Relaxed structures from a DFT study of iPrOH adsorbed on bare β-Mo2N(001)

They can include metastable forms and reference structures, such as a clean host or a free molecule. Learned potentials proposed many of the starting structures, and made any amorphous part.

A slab (C3H8Mo64N32O), relaxed in r2SCAN+rVV10 with the first 48 atoms held:
108
Lattice="12.0144 0 0 0 12.0144 0 0 0 27" pbc="T T F"
Mo 3.004 0 5
Mo 9.011 0 5
Mo 0 3.004 5
Mo 6.007 3.004 5
Mo 3.004 6.007 5
Mo 9.011 6.007 5
Mo 0 9.011 5
Mo 6.007 9.011 5
N 4.505 1.502 5.111
N 10.513 1.502 5.111
N 1.502 4.505 5.111
N 7.509 4.505 5.111
N 4.505 7.509 5.111
N 10.513 7.509 5.111
N 1.502 10.513 5.111
N 7.509 10.513 5.111
Mo 0 0 5.221
Mo 6.007 0 5.221
Mo 3.004 3.004 5.221
Mo 9.011 3.004 5.221
Mo 0 6.007 5.221
Mo 6.007 6.007 5.221
Mo 3.004 9.011 5.221
Mo 9.011 9.011 5.221
Mo 1.502 1.502 6.975
Mo 7.509 1.502 6.975
Mo 4.505 4.505 6.975
Mo 10.513 4.505 6.975
Mo 1.502 7.509 6.975
Mo 7.509 7.509 6.975
Mo 4.505 10.513 6.975
Mo 10.513 10.513 6.975
N 3.004 0 7.085
N 9.011 0 7.085
N 0 3.004 7.085
N 6.007 3.004 7.085
N 3.004 6.007 7.085
N 9.011 6.007 7.085
N 0 9.011 7.085
N 6.007 9.011 7.085
Mo 4.505 1.502 7.196
Mo 10.513 1.502 7.196
Mo 1.502 4.505 7.196
Mo 7.509 4.505 7.196
Mo 4.505 7.509 7.196
Mo 10.513 7.509 7.196
Mo 1.502 10.513 7.196
Mo 7.509 10.513 7.196
N 4.504 10.517 9.039
N 1.505 1.499 9.077
N 7.503 1.499 9.079
N 4.505 4.504 9.081
N 10.512 4.505 9.086
N 1.506 7.514 9.08
N 7.507 7.511 9.082
N 10.515 10.513 9.079
Mo 3.008 2.998 9.189
Mo 9.003 2.999 9.19
Mo 0.003 6.012 9.19
Mo 6.011 6.008 9.188
Mo 3.014 9.027 9.175
Mo 9.014 9.004 9.181
Mo 0.005 12.011 9.189
Mo 5.991 12.009 9.172
Mo 9.014 0.003 9.303
Mo 0 3.004 9.307
Mo 6.006 3.004 9.307
Mo 3.005 6.008 9.306
Mo 9.011 6.007 9.31
Mo 0.002 9.014 9.306
Mo 5.995 9.019 9.318
Mo 3.009 12.007 9.318
Mo 4.515 1.508 10.974
Mo 10.519 1.503 10.973
Mo 1.502 4.501 10.97
Mo 7.508 4.511 10.972
Mo 4.497 7.491 10.971
Mo 10.508 7.51 10.97
Mo 1.493 10.505 10.973
Mo 7.531 10.521 10.966
Mo 1.494 1.511 11.062
Mo 7.544 1.525 11.068
Mo 4.505 4.509 11.07
Mo 10.516 4.505 11.073
Mo 1.473 7.476 11.067
Mo 7.497 7.525 11.071
Mo 4.499 10.503 11.106
Mo 10.5 10.516 11.068
N 6.027 0.005 11.314
N 2.99 8.986 11.316
N 12.01 0.002 11.368
N 3.002 3.006 11.369
N 9.023 3.016 11.378
N 6.01 6.008 11.37
N 12.004 5.995 11.382
N 9.013 9.006 11.365
H 3.791 1.028 13.379
O 4.639 10.408 13.362
H 2.068 11.278 13.364
H 5.593 10.501 13.496
C 4.239 0.626 14.301
H 5.312 0.825 14.292
H 2.306 9.756 14.271
C 2.473 10.833 14.287
C 3.941 11.16 14.406
H 3.793 1.165 15.138
H 1.922 11.269 15.121
H 4.328 10.765 15.352

A slab (C3H8Mo64N32O), relaxed in r2SCAN+rVV10 with the first 48 atoms held:
108
Lattice="12.0144 0 0 0 12.0144 0 0 0 27" pbc="T T F"
Mo 3.004 0 5
Mo 9.011 0 5
Mo 0 3.004 5
Mo 6.007 3.004 5
Mo 3.004 6.007 5
Mo 9.011 6.007 5
Mo 0 9.011 5
Mo 6.007 9.011 5
N 4.505 1.502 5.111
N 10.513 1.502 5.111
N 1.502 4.505 5.111
N 7.509 4.505 5.111
N 4.505 7.509 5.111
N 10.513 7.509 5.111
N 1.502 10.513 5.111
N 7.509 10.513 5.111
Mo 0 0 5.221
Mo 6.007 0 5.221
Mo 3.004 3.004 5.221
Mo 9.011 3.004 5.221
Mo 0 6.007 5.221
Mo 6.007 6.007 5.221
Mo 3.004 9.011 5.221
Mo 9.011 9.011 5.221
Mo 1.502 1.502 6.975
Mo 7.509 1.502 6.975
Mo 4.505 4.505 6.975
Mo 10.513 4.505 6.975
Mo 1.502 7.509 6.975
Mo 7.509 7.509 6.975
Mo 4.505 10.513 6.975
Mo 10.513 10.513 6.975
N 3.004 0 7.085
N 9.011 0 7.085
N 0 3.004 7.085
N 6.007 3.004 7.085
N 3.004 6.007 7.085
N 9.011 6.007 7.085
N 0 9.011 7.085
N 6.007 9.011 7.085
Mo 4.505 1.502 7.196
Mo 10.513 1.502 7.196
Mo 1.502 4.505 7.196
Mo 7.509 4.505 7.196
Mo 4.505 7.509 7.196
Mo 10.513 7.509 7.196
Mo 1.502 10.513 7.196
Mo 7.509 10.513 7.196
N 4.502 10.514 9.04
N 1.505 1.499 9.077
N 7.504 1.498 9.08
N 4.505 4.503 9.079
N 10.513 4.506 9.086
N 1.505 7.515 9.079
N 7.507 7.511 9.082
N 10.514 10.513 9.08
Mo 3.008 2.998 9.19
Mo 9.006 3.001 9.19
Mo 0.005 6.015 9.19
Mo 6.014 6.004 9.181
Mo 3.009 9.027 9.173
Mo 9.011 9.007 9.187
Mo 0.005 12.011 9.188
Mo 5.991 12.004 9.175
Mo 0 3.004 9.307
Mo 6.005 3.002 9.306
Mo 3.001 6.004 9.303
Mo 9.011 6.007 9.31
Mo 0 9.012 9.307
Mo 5.999 9.023 9.318
Mo 3.011 12.009 9.318
Mo 9.009 12.013 9.305
Mo 4.512 1.509 10.975
Mo 10.517 1.501 10.97
Mo 1.501 4.499 10.973
Mo 7.508 4.51 10.97
Mo 4.496 7.487 10.966
Mo 10.507 7.509 10.972
Mo 1.494 10.502 10.972
Mo 7.527 10.521 10.97
Mo 1.492 1.509 11.062
Mo 7.543 1.531 11.067
Mo 4.503 4.519 11.068
Mo 10.513 4.502 11.073
Mo 1.48 7.476 11.068
Mo 7.494 7.521 11.071
Mo 4.514 10.52 11.105
Mo 10.51 10.514 11.07
N 6.034 0.013 11.315
N 2.999 8.993 11.317
N 12.012 0.001 11.369
N 3.002 3.009 11.367
N 9.024 3.015 11.382
N 6.012 6.006 11.366
N 12.003 5.996 11.378
N 9.011 9.008 11.37
H 3.781 0.972 13.345
O 4.603 10.38 13.362
H 2.001 11.283 13.415
H 4.448 9.434 13.499
C 4.263 0.566 14.249
H 5.342 0.7 14.176
C 2.411 10.865 14.346
H 2.181 9.799 14.388
C 3.901 11.124 14.408
H 3.886 1.141 15.096
H 1.903 11.36 15.177
H 4.31 10.748 15.352

A slab (C3H8Mo64N32O), relaxed in r2SCAN+rVV10 with the first 48 atoms held:
108
Lattice="12.0144 0 0 0 12.0144 0 0 0 27" pbc="T T F"
Mo 3.004 0 5
Mo 9.011 0 5
Mo 0 3.004 5
Mo 6.007 3.004 5
Mo 3.004 6.007 5
Mo 9.011 6.007 5
Mo 0 9.011 5
Mo 6.007 9.011 5
N 4.505 1.502 5.111
N 10.513 1.502 5.111
N 1.502 4.505 5.111
N 7.509 4.505 5.111
N 4.505 7.509 5.111
N 10.513 7.509 5.111
N 1.502 10.513 5.111
N 7.509 10.513 5.111
Mo 0 0 5.221
Mo 6.007 0 5.221
Mo 3.004 3.004 5.221
Mo 9.011 3.004 5.221
Mo 0 6.007 5.221
Mo 6.007 6.007 5.221
Mo 3.004 9.011 5.221
Mo 9.011 9.011 5.221
Mo 1.502 1.502 6.975
Mo 7.509 1.502 6.975
Mo 4.505 4.505 6.975
Mo 10.513 4.505 6.975
Mo 1.502 7.509 6.975
Mo 7.509 7.509 6.975
Mo 4.505 10.513 6.975
Mo 10.513 10.513 6.975
N 3.004 0 7.085
N 9.011 0 7.085
N 0 3.004 7.085
N 6.007 3.004 7.085
N 3.004 6.007 7.085
N 9.011 6.007 7.085
N 0 9.011 7.085
N 6.007 9.011 7.085
Mo 4.505 1.502 7.196
Mo 10.513 1.502 7.196
Mo 1.502 4.505 7.196
Mo 7.509 4.505 7.196
Mo 4.505 7.509 7.196
Mo 10.513 7.509 7.196
Mo 1.502 10.513 7.196
Mo 7.509 10.513 7.196
N 7.509 7.506 9.036
N 1.503 1.503 9.086
N 7.508 1.501 9.079
N 4.511 4.51 9.08
N 10.51 4.506 9.082
N 1.5 7.509 9.079
N 4.506 10.511 9.082
N 10.508 10.508 9.081
Mo 6.003 -0.001 9.186
Mo 3.011 3.011 9.191
Mo 9.012 3.004 9.186
Mo 6.019 6.016 9.174
Mo 12.012 6.006 9.187
Mo 3.002 9.017 9.183
Mo 8.998 8.997 9.177
Mo 12.011 12.011 9.191
Mo 3.003 0 9.31
Mo 9.01 0 9.306
Mo -0.001 3.004 9.31
Mo 6.007 3.003 9.307
Mo 3.002 6.007 9.305
Mo 9.002 6.018 9.318
Mo 6.019 9.002 9.318
Mo 12.013 9.01 9.305
Mo 4.505 1.495 10.973
Mo 10.51 1.508 10.97
Mo 1.494 4.507 10.972
Mo 7.497 4.489 10.968
Mo 4.485 7.498 10.965
Mo 10.531 7.518 10.969
Mo 1.507 10.511 10.971
Mo 7.518 10.529 10.97
Mo 1.5 1.5 11.073
Mo 7.51 1.505 11.069
Mo 4.477 4.482 11.07
Mo 10.508 4.511 11.07
Mo 1.506 7.508 11.068
Mo 7.518 7.519 11.102
Mo 4.514 10.504 11.07
Mo 10.54 10.543 11.069
N 5.998 6.001 11.326
N 9.028 9.027 11.322
N 0.01 0.011 11.381
N 6.006 0.003 11.368
N 2.991 2.993 11.376
N 9.012 3.005 11.369
N 0 6.009 11.369
N 3.003 9.013 11.367
O 7.394 7.467 13.336
H 6.578 6.968 13.484
H 7.19 9.513 13.486
H 9.527 8.822 13.973
C 7.394 8.67 14.168
H 5.309 8.478 14.685
C 8.774 8.809 14.763
C 6.28 8.568 15.182
H 8.846 9.746 15.319
H 8.985 7.979 15.44
H 6.431 7.706 15.837
H 6.255 9.466 15.8

A slab (C3H8Mo64N32O), relaxed in r2SCAN+rVV10 with the first 48 atoms held:
108
Lattice="12.0144 0 0 0 12.0144 0 0 0 27" pbc="T T F"
Mo 3.004 0 5
Mo 9.011 0 5
Mo 0 3.004 5
Mo 6.007 3.004 5
Mo 3.004 6.007 5
Mo 9.011 6.007 5
Mo 0 9.011 5
Mo 6.007 9.011 5
N 4.505 1.502 5.111
N 10.513 1.502 5.111
N 1.502 4.505 5.111
N 7.509 4.505 5.111
N 4.505 7.509 5.111
N 10.513 7.509 5.111
N 1.502 10.513 5.111
N 7.509 10.513 5.111
Mo 0 0 5.221
Mo 6.007 0 5.221
Mo 3.004 3.004 5.221
Mo 9.011 3.004 5.221
Mo 0 6.007 5.221
Mo 6.007 6.007 5.221
Mo 3.004 9.011 5.221
Mo 9.011 9.011 5.221
Mo 1.502 1.502 6.975
Mo 7.509 1.502 6.975
Mo 4.505 4.505 6.975
Mo 10.513 4.505 6.975
Mo 1.502 7.509 6.975
Mo 7.509 7.509 6.975
Mo 4.505 10.513 6.975
Mo 10.513 10.513 6.975
N 3.004 0 7.085
N 9.011 0 7.085
N 0 3.004 7.085
N 6.007 3.004 7.085
N 3.004 6.007 7.085
N 9.011 6.007 7.085
N 0 9.011 7.085
N 6.007 9.011 7.085
Mo 4.505 1.502 7.196
Mo 10.513 1.502 7.196
Mo 1.502 4.505 7.196
Mo 7.509 4.505 7.196
Mo 4.505 7.509 7.196
Mo 10.513 7.509 7.196
Mo 1.502 10.513 7.196
Mo 7.509 10.513 7.196
N 1.501 1.499 9.036
N 7.508 1.502 9.079
N 4.501 4.501 9.082
N 10.514 4.504 9.082
N 1.501 7.508 9.079
N 7.51 7.511 9.086
N 4.503 10.514 9.082
N 10.518 10.517 9.079
Mo 0.011 0.008 9.174
Mo 6.005 -0.001 9.187
Mo 2.99 2.989 9.178
Mo 9.009 3.009 9.183
Mo 6.003 6.003 9.19
Mo 12.011 6.006 9.186
Mo 3.005 9.012 9.186
Mo 9.018 9.018 9.191
Mo 2.996 0.011 9.318
Mo 9.01 0 9.305
Mo 0.011 2.995 9.318
Mo 6.006 3.002 9.306
Mo 3.003 6.007 9.306
Mo 9.01 6.008 9.31
Mo 0 9.011 9.307
Mo 6.007 9.011 9.309
Mo 4.524 1.51 10.969
Mo 10.492 1.49 10.965
Mo 1.511 4.523 10.969
Mo 7.515 4.504 10.971
Mo 4.503 7.515 10.97
Mo 10.512 7.502 10.972
Mo 1.49 10.497 10.968
Mo 7.501 10.514 10.972
Mo 1.513 1.513 11.102
Mo 7.515 1.501 11.068
Mo 4.532 4.535 11.069
Mo 10.52 4.497 11.07
Mo 1.502 7.513 11.069
Mo 7.507 7.507 11.073
Mo 4.5 10.518 11.069
Mo 10.484 10.489 11.07
N 3.022 3.02 11.324
N 12.006 12.009 11.327
N 6.008 0.001 11.369
N 9.011 3.005 11.367
N -0.001 6.01 11.367
N 6.017 6.018 11.38
N 3.005 9.013 11.368
N 8.998 9 11.376
O 1.392 1.468 13.335
H 0.587 0.951 13.486
H 1.158 3.51 13.471
H 3.497 2.853 13.998
C 1.364 2.674 14.162
H 11.289 2.458 14.644
C 2.732 2.835 14.777
C 0.235 2.563 15.158
H 2.783 3.775 15.328
H 2.944 2.011 15.462
H 0.385 1.707 15.82
H 0.187 3.464 15.771

A slab (C3H8Mo64N32O), relaxed in rev-vdW-DF2 with the first 48 atoms held:
108
Lattice="12.0456 0 0 0 12.0456 0 0 0 27.0702" pbc="T T F"
Mo 3.012 0 5.013
Mo 9.034 0 5.013
Mo 0 3.012 5.013
Mo 6.023 3.012 5.013
Mo 3.012 6.023 5.013
Mo 9.034 6.023 5.013
Mo 0 9.034 5.013
Mo 6.023 9.034 5.013
N 4.517 1.506 5.124
N 10.54 1.506 5.124
N 1.506 4.517 5.124
N 7.529 4.517 5.124
N 4.517 7.529 5.124
N 10.54 7.529 5.124
N 1.506 10.54 5.124
N 7.529 10.54 5.124
Mo 0 0 5.235
Mo 6.023 0 5.235
Mo 3.012 3.012 5.235
Mo 9.034 3.012 5.235
Mo 0 6.023 5.235
Mo 6.023 6.023 5.235
Mo 3.012 9.034 5.235
Mo 9.034 9.034 5.235
Mo 1.506 1.506 6.993
Mo 7.529 1.506 6.993
Mo 4.517 4.517 6.993
Mo 10.54 4.517 6.993
Mo 1.506 7.529 6.993
Mo 7.529 7.529 6.993
Mo 4.517 10.54 6.993
Mo 10.54 10.54 6.993
N 3.012 0 7.103
N 9.034 0 7.103
N 0 3.012 7.103
N 6.023 3.012 7.103
N 3.012 6.023 7.103
N 9.034 6.023 7.103
N 0 9.034 7.103
N 6.023 9.034 7.103
Mo 4.517 1.506 7.215
Mo 10.54 1.506 7.215
Mo 1.506 4.517 7.215
Mo 7.529 4.517 7.215
Mo 4.517 7.529 7.215
Mo 10.54 7.529 7.215
Mo 1.506 10.54 7.215
Mo 7.529 10.54 7.215
N 1.508 1.503 9.105
N 7.526 1.503 9.106
N 4.517 4.515 9.104
N 10.54 4.518 9.11
N 1.508 7.532 9.105
N 7.526 7.531 9.109
N 4.513 10.543 9.069
N 10.54 10.54 9.106
Mo 3.013 3.008 9.212
Mo 9.031 3.009 9.211
Mo 0.004 6.028 9.211
Mo 6.028 6.022 9.203
Mo 3.017 9.048 9.197
Mo 9.032 9.031 9.21
Mo 0.003 12.044 9.212
Mo 6.01 12.037 9.197
Mo 0 3.012 9.327
Mo 6.02 3.01 9.325
Mo 3.008 6.019 9.323
Mo 9.034 6.023 9.329
Mo 0 9.035 9.326
Mo 6.015 9.044 9.338
Mo 3.018 12.04 9.336
Mo 9.033 12.043 9.326
Mo 4.523 1.515 11.009
Mo 10.543 1.506 11.01
Mo 1.505 4.512 11.012
Mo 7.528 4.52 11.01
Mo 4.51 7.508 11.006
Mo 10.536 7.529 11.011
Mo 1.498 10.531 11.009
Mo 7.546 10.547 11.009
Mo 1.502 1.509 11.097
Mo 7.556 1.531 11.1
Mo 4.517 4.524 11.101
Mo 10.54 4.516 11.105
Mo 1.487 7.502 11.101
Mo 7.516 7.535 11.105
Mo 4.525 10.542 11.14
Mo 10.54 10.54 11.102
N 6.043 0.013 11.335
N 3.005 9.018 11.338
N 12.044 0.001 11.39
N 3.01 3.015 11.388
N 9.044 3.02 11.398
N 6.026 6.019 11.382
N 12.036 6.014 11.394
N 9.034 9.032 11.387
O 4.686 10.362 13.393
H 3.841 0.89 13.467
H 4.631 9.393 13.522
H 2.043 11.174 13.512
C 4.29 0.469 14.39
H 5.374 0.641 14.372
H 2.277 9.659 14.445
C 2.48 10.74 14.433
C 3.967 11.039 14.488
H 3.853 1.01 15.241
H 1.965 11.201 15.289
H 4.403 10.626 15.414

A slab (C3H8Mo64N32O), relaxed in vdW-DF2 with the first 48 atoms held:
108
Lattice="12.3616 0 0 0 12.3616 0 0 0 27.7803" pbc="T T F"
Mo 3.091 0 5.144
Mo 9.271 0 5.144
Mo 0 3.091 5.144
Mo 6.181 3.091 5.144
Mo 3.091 6.181 5.144
Mo 9.271 6.181 5.144
Mo 0 9.271 5.144
Mo 6.181 9.271 5.144
N 4.635 1.545 5.259
N 10.817 1.545 5.259
N 1.545 4.635 5.259
N 7.726 4.635 5.259
N 4.635 7.726 5.259
N 10.817 7.726 5.259
N 1.545 10.817 5.259
N 7.726 10.817 5.259
Mo 0 0 5.372
Mo 6.181 0 5.372
Mo 3.091 3.091 5.372
Mo 9.271 3.091 5.372
Mo 0 6.181 5.372
Mo 6.181 6.181 5.372
Mo 3.091 9.271 5.372
Mo 9.271 9.271 5.372
Mo 1.545 1.545 7.177
Mo 7.726 1.545 7.177
Mo 4.635 4.635 7.177
Mo 10.817 4.635 7.177
Mo 1.545 7.726 7.177
Mo 7.726 7.726 7.177
Mo 4.635 10.817 7.177
Mo 10.817 10.817 7.177
N 3.091 0 7.29
N 9.271 0 7.29
N 0 3.091 7.29
N 6.181 3.091 7.29
N 3.091 6.181 7.29
N 9.271 6.181 7.29
N 0 9.271 7.29
N 6.181 9.271 7.29
Mo 4.635 1.545 7.404
Mo 10.817 1.545 7.404
Mo 1.545 4.635 7.404
Mo 7.726 4.635 7.404
Mo 4.635 7.726 7.404
Mo 10.817 7.726 7.404
Mo 1.545 10.817 7.404
Mo 7.726 10.817 7.404
N 4.631 10.818 9.318
N 1.547 1.543 9.36
N 7.72 1.538 9.36
N 4.636 4.635 9.357
N 10.817 4.637 9.367
N 1.551 7.733 9.357
N 7.723 7.73 9.362
Mo 3.102 9.288 9.445
N 10.816 10.817 9.359
Mo 0.003 0 9.462
Mo 3.09 3.088 9.463
Mo 9.267 3.086 9.464
Mo 0.007 6.189 9.464
Mo 6.187 6.181 9.454
Mo 9.268 9.268 9.461
Mo 6.164 12.346 9.451
Mo 9.272 0 9.616
Mo 0 3.09 9.618
Mo 6.182 3.092 9.614
Mo 3.085 6.176 9.612
Mo 9.271 6.181 9.62
Mo 6.173 9.282 9.632
Mo 12.36 9.269 9.616
Mo 3.099 12.355 9.629
Mo 10.824 1.543 11.318
Mo 4.647 1.561 11.314
Mo 1.546 4.626 11.32
Mo 7.723 4.642 11.318
Mo 4.622 7.704 11.315
Mo 10.808 7.728 11.32
Mo 1.533 10.801 11.314
Mo 7.748 10.83 11.318
Mo 1.546 1.541 11.409
Mo 7.764 1.584 11.409
Mo 4.634 4.642 11.408
Mo 10.815 4.635 11.416
Mo 1.512 7.688 11.409
Mo 7.711 7.736 11.414
Mo 10.821 10.817 11.41
Mo 4.648 10.823 11.451
N 6.208 0.023 11.638
N 3.078 9.252 11.635
N 0.001 0 11.699
N 3.091 3.092 11.696
N 9.287 3.105 11.712
N 6.183 6.178 11.689
N 12.348 6.166 11.708
N 9.272 9.271 11.694
O 4.85 10.589 13.776
H 4.792 9.624 13.903
H 4.128 0.861 14.058
H 2.233 11.462 14.164
H 5.696 0.498 14.815
C 4.616 0.374 14.91
H 2.507 9.936 15.031
C 2.731 11.006 15.026
C 4.238 11.261 14.975
H 4.28 0.879 15.819
H 4.729 10.791 15.832
H 2.311 11.448 15.934
